Relaxed structures: Cccm SrGa2Te4(010) on R-3m Ba2NF(01-12)

1 cell of SrGa2Te4(010) on 3 of Ba2NF(01-12), with [100] along [01-1-1]; the film is strained by +3.5% and +1.8% in the plane and −1.5% along its normal. The learned potential PET-MAD placed the film on the substrate, for up to three pairs of terminations. DFT then relaxed up to 6 Å on each side of the interface, with the rest of the substrate held and the rest of the film rigid, and the same atoms of each slab alone.

The interface (42 Ba, 21 F, 16 Ga, 21 N, 8 Sr and 32 Te atoms), relaxed in r2SCAN+rVV10:
140
Lattice="0 6.9592 0 -11.9303 0 0 0 0 60.48" pbc="T T F"
Ba -9.94 1.619 7.707
Ba -5.963 1.619 7.707
Ba -1.986 1.619 7.707
N -7.964 0.681 8.988
N -3.987 0.681 8.988
N -0.01 0.681 8.988
F -9.941 3.674 9.329
F -5.965 3.674 9.329
F -1.988 3.674 9.329
Ba -9.942 6.204 10.396
Ba -5.965 6.204 10.396
Ba -1.988 6.204 10.396
Ba -7.958 2.483 10.915
Ba -3.981 2.483 10.915
Ba -0.005 2.483 10.915
F -11.921 4.967 12.183
F -7.944 4.967 12.183
F -3.967 4.967 12.183
N -9.937 1.31 12.404
N -5.96 1.31 12.404
N -1.984 1.31 12.404
Ba -7.953 0.239 13.905
Ba -3.977 0.239 13.905
Ba 0 0.239 13.905
Ba -9.942 3.454 13.998
Ba -5.965 3.454 13.998
Ba -1.988 3.454 13.998
N -7.953 2.414 15.577
N -3.977 2.414 15.577
N 0 2.414 15.577
F -9.942 5.894 15.577
F -5.965 5.894 15.577
F -1.988 5.894 15.577
Ba -9.942 1.375 17.156
Ba -5.965 1.375 17.156
Ba -1.988 1.375 17.156
Ba -7.953 4.59 17.249
Ba -3.977 4.59 17.249
Ba 0 4.59 17.249
F -7.953 0.071 18.828
F -3.977 0.071 18.828
F 0 0.071 18.828
N -9.942 3.55 18.828
N -5.965 3.55 18.828
N -1.988 3.55 18.828
Ba -7.953 2.511 20.408
Ba -3.977 2.511 20.408
Ba 0 2.511 20.408
Ba -9.942 5.726 20.5
Ba -5.965 5.726 20.5
Ba -1.988 5.726 20.5
F -9.942 1.207 22.079
F -5.965 1.207 22.079
F -1.988 1.207 22.079
N -7.953 4.687 22.079
N -3.977 4.687 22.079
N 0 4.687 22.079
Ba -9.942 3.647 23.659
Ba -5.965 3.647 23.659
Ba -1.988 3.647 23.659
Ba -7.953 6.862 23.751
Ba -3.977 6.862 23.751
Ba 0 6.862 23.751
F -3.992 2.249 25.265
N -9.888 5.828 25.311
N -1.966 5.811 25.29
F -11.902 2.306 25.392
F -7.946 2.376 25.387
N -6.064 5.848 25.36
Ba -9.871 1.036 26.845
Ba -3.991 4.628 26.841
Ba -11.918 4.76 26.93
Ba -8.042 4.83 26.942
Ba -5.822 0.979 27.027
Ba -2.066 1.048 27.254
F -1.959 3.593 28.314
F -6.189 3.522 28.53
N -0.166 6.864 28.502
F -9.455 3.005 28.598
N -4.06 6.435 28.59
N -7.833 0.299 28.685
Sr -7.573 2.279 30.016
Ba -2.02 5.597 30.038
Ba -6.139 5.796 30.028
Ba -10.615 0.777 30.122
Te -4.147 1.397 31.328
Te -10.175 4.438 31.408
Te -8.177 1.039 33.296
Te -0.259 1.009 33.357
Te -6.236 4.698 33.434
Ga -10.169 6.216 33.404
Ga -4.214 6.465 33.352
Ga -10.201 2.781 33.513
Ga -4.218 2.931 33.499
Te -2.212 4.706 33.491
Te -4.229 1.103 35.44
Te -10.162 4.585 35.454
Sr -7.191 6.351 36.301
Sr -1.226 6.353 36.302
Te -10.164 1.017 37.191
Te -4.222 4.729 37.191
Ga -10.178 2.884 39.064
Ga -4.2 2.857 39.063
Te -6.237 1.147 39.173
Te -2.178 1.123 39.182
Te -8.145 4.604 39.178
Te -0.274 4.621 39.179
Ga -10.169 6.337 39.296
Ga -4.213 6.365 39.297
Te -10.186 1.25 41.168
Te -4.198 4.499 41.169
Sr -7.191 2.871 42.057
Sr -1.226 2.873 42.057
Te -4.222 1.25 42.947
Te -10.164 4.497 42.947
Ga -4.2 6.337 44.819
Ga -10.178 6.364 44.819
Te -8.145 1.125 44.933
Te -0.274 1.142 44.935
Te -6.237 4.627 44.929
Te -2.178 4.603 44.937
Ga -10.169 2.857 45.052
Ga -4.213 2.886 45.052
Te -4.198 1.02 46.924
Te -10.186 4.729 46.923
Sr -7.191 6.351 47.812
Sr -1.226 6.353 47.813
Te -10.143 1.156 48.695
Te -4.234 4.592 48.688
Te -2.276 0.955 50.583
Ga -4.331 2.728 50.574
Ga -10.042 3.015 50.579
Te -0.166 4.791 50.574
Te -6.268 0.98 50.782
Te -8.11 4.769 50.796
Ga -4.309 6.184 50.803
Ga -10.068 6.521 50.808
Te -10.203 1.405 52.715
Te -4.187 4.346 52.712
Sr -1.229 2.883 52.795

The strained slab of Cccm SrGa2Te4(010) alone (16 Ga, 8 Sr and 32 Te atoms), relaxed in r2SCAN+rVV10:
56
Lattice="0 6.9592 0 -11.9303 0 0 0 0 34.56" pbc="T T F"
Sr -7.185 2.867 6.475
Te -4.226 1.38 6.612
Te -10.145 4.351 6.611
Te -0.284 0.977 8.525
Te -2.151 4.754 8.521
Ga -10.256 6.188 8.514
Ga -4.111 6.5 8.512
Te -8.242 0.979 8.746
Ga -10.289 2.738 8.743
Ga -4.077 2.993 8.742
Te -6.124 4.751 8.746
Te -4.171 1.135 10.624
Te -10.197 4.595 10.626
Sr -7.186 6.341 11.522
Sr -1.221 6.344 11.523
Te -10.159 1.008 12.412
Te -4.217 4.72 12.412
Ga -4.195 2.848 14.284
Ga -10.172 2.875 14.284
Te -6.232 1.138 14.394
Te -2.173 1.114 14.403
Te -8.14 4.595 14.399
Te -0.269 4.612 14.4
Ga -10.165 6.327 14.517
Ga -4.208 6.356 14.517
Te -10.181 1.24 16.388
Te -4.193 4.49 16.39
Sr -7.186 2.862 17.277
Sr -1.221 2.864 17.278
Te -4.217 1.24 18.167
Te -10.159 4.488 18.168
Ga -4.195 6.328 20.04
Ga -10.172 6.354 20.04
Te -8.14 1.115 20.154
Te -0.269 1.133 20.156
Te -6.232 4.617 20.15
Te -2.173 4.594 20.158
Ga -10.165 2.848 20.273
Ga -4.208 2.876 20.273
Te -4.193 1.01 22.145
Te -10.181 4.72 22.144
Sr -7.186 6.341 23.033
Sr -1.221 6.344 23.034
Te -10.138 1.146 23.915
Te -4.229 4.582 23.909
Te -2.272 0.946 25.804
Ga -4.326 2.719 25.795
Ga -10.037 3.006 25.8
Te -0.161 4.782 25.795
Te -6.263 0.971 26.003
Te -8.105 4.759 26.017
Ga -4.304 6.175 26.024
Ga -10.063 6.512 26.029
Te -10.198 1.395 27.936
Te -4.182 4.337 27.933
Sr -1.224 2.874 28.015
